Relaxed structures from a DFT study of the Σ3 (22-1)/(001)[1-10] asymmetric tilt grain boundary in rock-salt TiC

They can include metastable forms and reference structures, such as a clean host or a free molecule. Learned potentials proposed many of the starting structures, and made any amorphous part.

One form of the boundary (39 C and 39 Ti atoms), relaxed in r2SCAN:
78
Lattice="3.0601 0 0 0 9.1802 -0.0004 1.53 4.8799 28.425" pbc="T T T"
Ti 0.765 3.319 0.361
C 2.295 7.899 0.362
Ti 2.295 0.763 1.06
C 0.765 5.346 1.11
C 2.295 2.817 1.79
Ti 0.765 7.373 1.798
Ti 2.295 4.853 2.519
C 0.765 9.423 2.505
Ti 0.765 2.298 3.202
C 2.295 6.87 3.263
Ti 2.295 8.871 3.879
C 0.765 4.326 4.072
C 2.295 1.798 4.62
Ti 0.765 6.378 4.749
Ti 2.295 3.854 5.39
C 0.765 8.397 5.408
Ti 0.765 1.127 5.89
C 2.295 5.995 6.223
Ti 2.295 7.982 6.882
C 2.295 10.389 7.416
Ti 0.765 5.522 7.729
C 2.295 4.059 7.767
Ti 0.765 2.634 7.946
C 0.765 7.767 8.479
C 0.765 8.527 9.653
C 0.765 2.44 9.931
C 0.765 5.503 9.921
Ti 2.295 10.127 9.866
Ti 2.295 4.026 9.974
Ti 2.295 6.969 9.992
C 2.295 10.076 11.985
Ti 0.765 2.436 12.076
C 2.295 3.967 12.083
Ti 0.765 5.495 12.097
C 2.295 7.034 12.056
Ti 0.765 8.552 12.065
C 0.765 2.439 14.213
Ti 2.295 3.968 14.223
C 3.825 5.499 14.247
Ti 2.295 7.029 14.213
C 0.765 8.56 14.178
Ti 2.295 10.091 14.203
Ti 3.825 8.564 16.328
C 2.295 10.092 16.343
Ti 3.825 11.623 16.349
C 2.295 3.982 16.441
Ti 3.825 5.507 16.36
C 2.295 7.024 16.37
Ti 2.295 7.09 18.433
C 3.825 8.556 18.504
Ti 2.295 10.033 18.451
C 3.825 11.619 18.494
Ti 2.295 3.932 18.559
C 3.825 5.532 18.772
C 3.825 6.292 19.946
Ti 3.825 11.424 20.479
Ti 3.825 8.537 20.696
C 2.295 10 20.659
C 2.295 3.67 21.009
Ti 2.295 6.076 21.543
C 2.295 8.064 22.202
Ti 3.825 12.931 22.535
C 3.825 5.661 23.017
Ti 2.295 10.205 23.035
Ti 3.825 7.68 23.677
C 2.295 12.261 23.806
C 3.825 9.733 24.353
Ti 2.295 5.187 24.546
C 2.295 7.188 25.162
Ti 3.825 11.761 25.224
C 3.825 4.636 25.92
Ti 2.295 9.205 25.906
Ti 3.825 6.685 26.627
C 2.295 11.242 26.635
C 3.825 8.713 27.315
Ti 2.295 13.296 27.365
C 2.295 6.16 28.064
Ti 3.825 10.74 28.065

One form of the boundary (37 C and 37 Ti atoms), relaxed in r2SCAN:
74
Lattice="3.0601 0 0 0 9.1802 -0.0008 -1.53 4.061 27.222" pbc="T T T"
C 1.53 0 0
Ti 0 4.59 0
Ti 1.53 2.04 0.72
C 0 6.625 0.721
Ti 0 8.666 1.414
C 1.53 4.075 1.456
Ti 1.53 6.115 2.103
C 0 1.534 2.171
Ti 0 3.56 2.85
C 1.53 8.145 2.888
Ti 1.53 1.013 3.533
C 0 5.598 3.635
Ti 0 7.613 4.232
C 1.53 3.057 4.423
Ti 1.53 5.116 4.927
C 0 9.707 5.046
Ti 0 2.499 5.714
C 1.53 7.082 5.857
Ti 1.53 9.102 6.258
C 1.53 6.033 6.82
C 1.53 2.732 7.707
Ti 0 4.275 8.119
C 1.53 5.871 8.203
Ti 0 7.439 8.328
C 1.53 8.935 8.298
Ti 0 1.256 8.381
C 0 4.295 10.26
Ti 1.53 5.827 10.34
Ti 1.53 2.803 10.448
C 0 7.381 10.364
C 0 10.463 10.385
Ti 1.53 8.913 10.458
C 1.53 2.802 12.509
Ti 0 4.341 12.527
C 1.53 5.85 12.508
Ti 0 7.369 12.539
C 1.53 8.909 12.562
Ti 0 10.439 12.569
Ti 1.53 2.8 14.653
C 0 4.33 14.66
Ti 1.53 5.87 14.684
C 0 7.389 14.714
Ti 1.53 8.898 14.696
C 0 10.437 14.713
C 1.53 2.776 16.838
Ti 0 4.326 16.764
Ti 0 10.436 16.775
C 1.53 5.857 16.858
Ti 0 7.412 16.882
C 1.53 8.944 16.962
Ti 1.53 11.982 18.841
C 0 4.304 18.925
Ti 1.53 5.8 18.894
C 0 7.368 19.019
Ti 1.53 8.964 19.103
C 0 10.507 19.515
C 0 7.206 20.403
Ti 0 4.137 20.964
C 0 6.157 21.365
Ti 1.53 10.74 21.508
C 1.53 3.532 22.176
Ti 0 8.123 22.295
C 0 10.182 22.799
Ti 1.53 5.626 22.991
C 1.53 7.641 23.587
Ti 0 12.226 23.69
C 0 5.094 24.335
Ti 1.53 9.678 24.372
Ti 0 7.124 25.12
C 1.53 11.705 25.052
Ti 1.53 4.572 25.809
C 0 9.164 25.766
C 1.53 6.614 26.501
Ti 0 11.199 26.502

One form of the boundary (36 C and 36 Ti atoms), relaxed in r2SCAN:
72
Lattice="3.0601 0 0 0 9.1802 -0.0023 0 -2.5505 26.5017" pbc="T T T"
Ti 0.765 3.32 0.356
C 2.295 7.902 0.361
Ti 2.295 0.762 1.062
C 0.765 5.348 1.096
Ti 0.765 7.389 1.749
C 2.295 2.811 1.809
C 0.765 0.242 2.53
Ti 2.295 4.837 2.491
Ti 0.765 2.29 3.171
C 2.295 6.874 3.274
Ti 2.295 -0.292 3.872
C 0.765 4.332 4.063
Ti 0.765 6.392 4.57
C 2.295 1.804 4.687
Ti 2.295 3.777 5.353
C 0.765 8.358 5.498
Ti 0.765 1.197 5.896
C 0.765 7.308 6.461
C 0.765 4.014 7.35
Ti 2.295 5.557 7.757
C 0.765 7.153 7.845
C 0.765 1.036 7.936
Ti 2.295 -0.46 7.969
Ti 2.295 2.538 8.019
C 2.295 5.577 9.9
C 2.295 -0.516 10.004
C 2.295 2.565 10.023
Ti 0.765 7.109 9.979
Ti 0.765 1.015 10.097
Ti 0.765 4.085 10.086
C 0.765 4.084 12.148
C 0.765 7.132 12.148
Ti 2.295 -0.528 12.178
C 0.765 1.011 12.201
Ti 2.295 2.541 12.208
Ti 2.295 5.623 12.166
Ti 0.765 1 14.335
Ti 0.765 4.082 14.293
C 2.295 5.612 14.3
Ti 0.765 7.151 14.323
C 2.295 -0.509 14.353
C 2.295 2.539 14.353
Ti 2.295 2.538 16.415
Ti 2.295 5.608 16.404
Ti 2.295 -0.486 16.522
C 0.765 4.058 16.478
C 0.765 7.139 16.497
C 0.765 1.046 16.601
Ti 0.765 4.085 18.482
Ti 0.765 7.083 18.532
C 2.295 5.587 18.565
C 2.295 -0.53 18.656
Ti 0.765 1.066 18.744
C 2.295 2.609 19.151
C 2.295 -0.685 20.04
Ti 2.295 5.426 20.605
C 2.295 -1.735 21.003
Ti 0.765 2.846 21.148
C 0.765 4.819 21.814
Ti 2.295 0.231 21.931
C 2.295 2.291 22.438
Ti 0.765 6.916 22.629
C 0.765 -0.251 23.227
Ti 2.295 4.333 23.33
Ti 0.765 1.786 24.01
C 2.295 6.381 23.971
C 0.765 3.812 24.692
Ti 2.295 -0.766 24.752
C 2.295 1.275 25.405
Ti 0.765 5.861 25.439
C 0.765 -1.279 26.14
Ti 2.295 3.303 26.145

One form of the boundary (74 C and 74 Ti atoms), relaxed in r2SCAN:
148
Lattice="6.1201 0 0.0001 0 9.1802 0.0001 1.5349 4.3191 27.2316" pbc="T T T"
C 1.531 0 -0.001
C 4.59 0 0
Ti 0 4.59 0
Ti 3.06 4.59 0
Ti 1.53 2.044 0.71
Ti 4.59 2.044 0.704
C 3.061 6.62 0.738
C 6.119 6.62 0.738
C 4.59 4.089 1.448
Ti 3.057 8.664 1.41
Ti 6.124 8.664 1.41
C 1.53 4.081 1.457
C 3.06 1.535 2.144
C 6.12 1.535 2.144
Ti 4.59 6.106 2.105
Ti 1.53 6.118 2.151
Ti 3.054 3.566 2.85
Ti 6.127 3.566 2.85
C 1.53 8.133 2.907
C 4.59 8.133 2.895
Ti 1.53 1.003 3.516
Ti 4.59 1.019 3.488
C 3.028 5.606 3.701
C 6.152 5.606 3.702
Ti 3.101 7.641 4.24
Ti 6.079 7.641 4.24
C 1.53 3.084 4.368
C 4.59 3.066 4.351
Ti 4.59 5.122 4.926
C 3.05 9.681 4.996
C 6.13 9.681 4.998
Ti 1.53 5.065 5.074
Ti 3.078 2.476 5.632
Ti 6.102 2.476 5.631
C 4.589 7.082 5.886
Ti 1.531 9.07 6.262
Ti 4.589 9.241 6.258
C 1.531 7.034 6.379
C 4.59 6.027 6.842
C 4.592 2.037 7.021
C 1.532 5.977 7.306
C 1.532 2.851 7.755
C 4.593 2.945 8.115
Ti 3.032 4.444 8.13
Ti 6.152 4.443 8.131
C 4.592 5.985 8.238
Ti 3.076 7.543 8.243
Ti 6.107 7.542 8.245
C 4.592 8.965 8.322
C 1.531 9.066 8.296
Ti 3.03 1.369 8.399
Ti 6.153 1.369 8.4
C 3.036 4.457 10.26
C 6.15 4.457 10.251
Ti 4.592 5.961 10.336
C 3.049 7.49 10.346
Ti 4.591 2.921 10.387
C 6.134 7.491 10.351
Ti 1.533 9.013 10.443
Ti 4.591 9.024 10.434
C 3.055 10.584 10.41
C 6.13 10.583 10.409
Ti 1.533 2.951 10.457
Ti 1.532 5.984 10.481
C 1.532 2.93 12.512
C 4.594 2.933 12.513
Ti 3.079 4.458 12.542
C 1.533 5.981 12.507
C 4.593 5.976 12.525
Ti 6.111 7.51 12.539
Ti 6.107 4.457 12.554
Ti 3.073 7.512 12.55
C 1.531 9.04 12.567
C 4.593 9.035 12.558
Ti 3.068 10.576 12.556
Ti 6.117 10.573 12.555
Ti 1.539 2.927 14.677
Ti 4.588 2.924 14.676
C 3.062 4.465 14.673
C 6.124 4.46 14.664
Ti 1.544 5.989 14.692
Ti 4.583 5.988 14.681
C 3.063 7.524 14.707
C 6.123 7.519 14.724
Ti 1.549 9.043 14.678
Ti 4.577 9.042 14.689
C 3.062 10.567 14.719
C 6.124 10.569 14.72
C 1.526 2.917 16.822
C 4.601 2.916 16.821
Ti 3.064 4.475 16.797
Ti 6.123 4.486 16.789
Ti 6.124 7.516 16.751
Ti 6.123 10.549 16.774
Ti 3.065 10.579 16.844
C 1.522 6.009 16.881
C 4.606 6.009 16.885
Ti 3.064 7.539 16.896
C 1.506 9.043 16.981
C 4.619 9.043 16.972
Ti 1.502 12.131 18.832
Ti 4.626 12.131 18.832
C 6.125 4.434 18.935
C 3.063 4.535 18.91
Ti 1.549 5.958 18.986
Ti 4.58 5.957 18.988
C 3.064 7.514 18.994
Ti 1.503 9.057 19.1
Ti 4.623 9.056 19.102
C 3.063 10.554 19.117
C 6.123 10.649 19.476
C 6.124 7.523 19.926
C 3.064 11.462 20.211
C 3.066 7.472 20.389
C 6.125 6.466 20.853
Ti 3.066 4.259 20.973
Ti 6.125 4.429 20.97
C 3.067 6.418 21.345
Ti 1.553 11.024 21.601
Ti 4.578 11.023 21.6
C 1.525 3.819 22.234
C 4.606 3.818 22.235
Ti 6.125 8.434 22.157
Ti 3.066 8.377 22.306
C 3.065 10.433 22.881
C 6.125 10.415 22.863
Ti 1.577 5.859 22.991
Ti 4.554 5.859 22.992
C 1.503 7.893 23.53
C 4.628 7.893 23.53
Ti 3.066 12.481 23.743
Ti 6.125 12.497 23.715
C 3.066 5.367 24.336
C 6.126 5.367 24.325
Ti 1.529 9.933 24.381
Ti 4.602 9.933 24.382
Ti 3.065 7.394 25.126
Ti 6.126 7.382 25.08
C 1.535 11.964 25.087
C 4.596 11.964 25.087
Ti 1.532 4.836 25.822
Ti 4.599 4.836 25.822
C 3.065 9.41 25.783
C 6.126 9.419 25.775
C 1.536 6.88 26.493
C 4.595 6.88 26.493
Ti 3.066 11.455 26.528
Ti 6.126 11.456 26.521

One form of the boundary (34 C and 34 Ti atoms), relaxed in r2SCAN:
68
Lattice="3.0601 0 0 0 9.1802 -0.0004 0 -3.1564 25.1015" pbc="T T T"
C 0.765 7.928 0.32
Ti 2.295 3.297 0.365
C 2.295 5.366 1.041
Ti 0.765 0.753 1.086
Ti 2.295 7.41 1.749
C 0.765 2.767 1.858
Ti 0.765 4.848 2.4
C 2.295 0.259 2.692
Ti 2.295 2.287 3.194
C 0.765 6.905 3.153
C 2.295 4.338 3.912
Ti 0.765 -0.296 3.996
Ti 2.295 6.332 4.435
C 0.765 1.744 5.233
Ti 0.765 3.859 5.179
C 0.765 6.513 5.939
C 0.765 0.669 6.139
Ti 2.295 8.3 6.954
Ti 2.295 2.289 7.109
C 0.765 3.771 7.221
Ti 2.295 5.305 7.332
C 0.765 6.852 7.285
C 2.295 -0.757 9.205
C 2.295 2.211 9.232
Ti 0.765 6.885 9.325
Ti 0.765 0.721 9.387
Ti 0.765 3.746 9.354
C 2.295 5.309 9.355
C 0.765 0.715 11.433
Ti 2.295 -0.822 11.482
Ti 2.295 2.253 11.486
C 0.765 3.773 11.485
Ti 2.295 5.313 11.471
C 0.765 6.845 11.492
C 2.295 -0.823 13.609
Ti 0.765 0.709 13.63
C 2.295 2.249 13.617
Ti 0.765 3.769 13.615
Ti 0.765 6.844 13.62
C 2.295 5.307 13.669
C 0.765 0.713 15.746
Ti 2.295 2.276 15.747
Ti 2.295 5.302 15.715
Ti 2.295 -0.862 15.777
C 0.765 3.812 15.869
C 0.765 6.78 15.896
C 2.295 -0.829 17.816
Ti 0.765 0.718 17.769
C 2.295 2.251 17.88
Ti 0.765 3.733 17.993
Ti 0.765 -2.277 18.147
C 2.295 5.354 18.962
C 2.295 -0.49 19.162
Ti 2.295 2.164 19.922
C 2.295 4.279 19.868
Ti 0.765 -0.309 20.666
Ti 2.295 6.319 21.105
C 0.765 1.685 21.19
C 2.295 -0.883 21.948
Ti 0.765 3.736 21.907
C 0.765 5.764 22.41
Ti 2.295 1.175 22.701
C 2.295 3.255 23.244
Ti 0.765 -1.387 23.353
Ti 2.295 5.269 24.015
C 0.765 0.657 24.06
Ti 0.765 2.725 24.736
C 2.295 -1.906 24.782

One form of the boundary (34 C and 34 Ti atoms), relaxed in r2SCAN:
68
Lattice="3.0601 0 0 0 9.1802 0.0005 0 0.1623 24.7584" pbc="T T T"
Ti 1.53 0 0
C 0 4.59 0
C 1.53 2.03 0.659
Ti 0 6.654 0.751
Ti 1.53 4.075 1.38
C 0 8.658 1.496
Ti 0 1.504 2.088
C 1.53 6.13 2.281
C 0 3.567 2.767
Ti 1.53 8.183 2.923
C 1.53 1.051 3.598
Ti 0 5.563 3.568
Ti 1.53 3.03 4.085
C 0 7.699 4.609
Ti 0 0.713 5.031
C 0 3.593 5.47
C 0 6.455 5.599
Ti 1.53 4.874 6.029
Ti 1.53 7.771 6.052
C 1.53 0.823 6.634
C 1.53 1.592 7.808
Ti 0 3.198 8.035
C 1.53 4.692 8.053
C 1.53 7.725 8.137
Ti 0 6.241 8.191
Ti 0 9.221 8.167
C 0 3.135 10.132
C 0 0.09 10.232
Ti 1.53 1.606 10.227
Ti 1.53 4.663 10.248
C 0 6.2 10.248
Ti 1.53 7.734 10.282
C 1.53 1.615 12.335
Ti 0 0.082 12.379
Ti 0 3.144 12.367
C 1.53 4.672 12.379
Ti 0 6.2 12.391
C 1.53 7.729 12.424
Ti 1.53 1.61 14.476
C 0 3.144 14.51
Ti 1.53 4.68 14.511
Ti 1.53 7.738 14.531
C 0 9.254 14.526
C 0 6.209 14.626
Ti 0 0.123 16.591
C 1.53 1.619 16.621
Ti 0 3.103 16.567
C 1.53 4.652 16.705
Ti 0 6.146 16.723
C 1.53 7.751 16.95
C 1.53 8.52 18.125
Ti 1.53 1.573 18.707
Ti 1.53 4.47 18.729
C 0 2.889 19.159
C 0 5.751 19.288
Ti 0 8.63 19.728
C 0 1.645 20.149
Ti 1.53 6.313 20.674
Ti 0 3.781 21.19
C 1.53 8.293 21.161
Ti 1.53 1.161 21.836
C 0 5.777 21.992
C 1.53 3.213 22.478
Ti 0 7.84 22.67
C 0 0.686 23.263
Ti 1.53 5.269 23.378
Ti 0 2.69 24.007
C 1.53 7.314 24.099
